Relaxed structures: Im-3m W(111) on Fm-3m BaF2(111)

1 cell of W(111) on 1 of BaF2(111), with [1-10] along [10-1]; the film is strained by −2.6% and −2.6% in the plane and +2.4% along its normal. The learned potential PET-MAD placed the film on the substrate, for up to three pairs of terminations. DFT then relaxed up to 6 Å on each side of the interface, with the rest of the substrate held and the rest of the film rigid, and the same atoms of each slab alone.

The interface (Ba6F12W13), relaxed in r2SCAN+rVV10:
31
Lattice="4.3524 0 0 -2.1762 3.7693 0 0 0 46.08" pbc="T T F"
F 2.177 3.768 6.818
Ba 2.173 1.251 7.643
F -0.001 2.509 8.551
F 2.177 1.258 10.288
Ba -0.005 2.512 11.197
F 0 0 12.098
F 0 2.513 13.875
Ba 0 0 14.764
F 2.176 1.256 15.652
F 0 0 17.429
Ba 2.176 1.256 18.317
F 0 2.513 19.206
F 2.176 1.256 20.983
Ba 0 2.514 21.877
F 0 0.002 22.765
F -0.001 2.521 24.562
Ba -0.001 0.009 25.457
F 2.174 1.266 26.298
W 2.18 1.266 28.413
W -2.155 3.768 29.236
W 0.027 2.509 30.083
W 2.198 1.255 31.089
W -2.153 3.767 31.991
W 0.026 2.509 32.929
W 2.197 1.256 33.863
W -2.154 3.768 34.798
W 0.023 2.511 35.734
W 2.2 1.255 36.674
W -2.151 3.765 37.634
W 0.027 2.51 38.475
W 2.202 1.254 39.236

The strained slab of Im-3m W(111) alone (W13), relaxed in r2SCAN+rVV10:
13
Lattice="4.3524 0 0 -2.1762 3.7693 0 0 0 24" pbc="T T F"
W 2.184 1.27 6.624
W 0.02 0.007 7.393
W 0.027 2.515 8.176
W 2.197 1.263 9.185
W 0.022 0.006 10.102
W 0.022 2.518 11.053
W 2.195 1.264 11.999
W 0.02 0.007 12.934
W 0.021 2.519 13.87
W 2.199 1.262 14.81
W 0.023 0.004 15.77
W 0.025 2.517 16.611
W 2.2 1.262 17.372
